Relaxed crystal structures

TlHfF7 (P21), relaxed in r2SCAN:
{"group": "P2_1", "cell": {"a": 5.98, "b": 5.618, "c": 8.111, "beta": 102.84}, "sites": [["Tl", "2a", 0.1545, 0, 0.1843], ["Hf", "2a", 0.3144, 0.9871, 0.7263], ["F", "2a", 0.0624, 0.3415, 0.0308], ["F", "2a", 0.042, 0.1942, 0.7164], ["F", "2a", 0.1326, 0.6868, 0.7256], ["F", "2a", 0.2425, 0.9965, 0.4748], ["F", "2a", 0.3761, 0.9955, 0.9783], ["F", "2a", 0.4253, 0.2628, 0.2796], ["F", "2a", 0.4525, 0.746, 0.2651]]}

PbMg8Hf7F48 (Fm-3m), relaxed in r2SCAN:
{"group": "Fm-3m", "cell": {"a": 15.908}, "sites": [["Pb", "4a", 0, 0, 0], ["Hf", "4b", 0.5, 0.5, 0.5], ["Hf", "24d", 0, 0.25, 0.25], ["Mg", "24e", 0.2518, 0, 0], ["Mg", "8c", 0.25, 0.25, 0.25], ["F", "24e", 0.1291, 0, 0], ["F", "24e", 0.3747, 0, 0], ["F", "96j", 0, 0.2506, 0.1243], ["F", "48g", 0.1257, 0.25, 0.25]]}
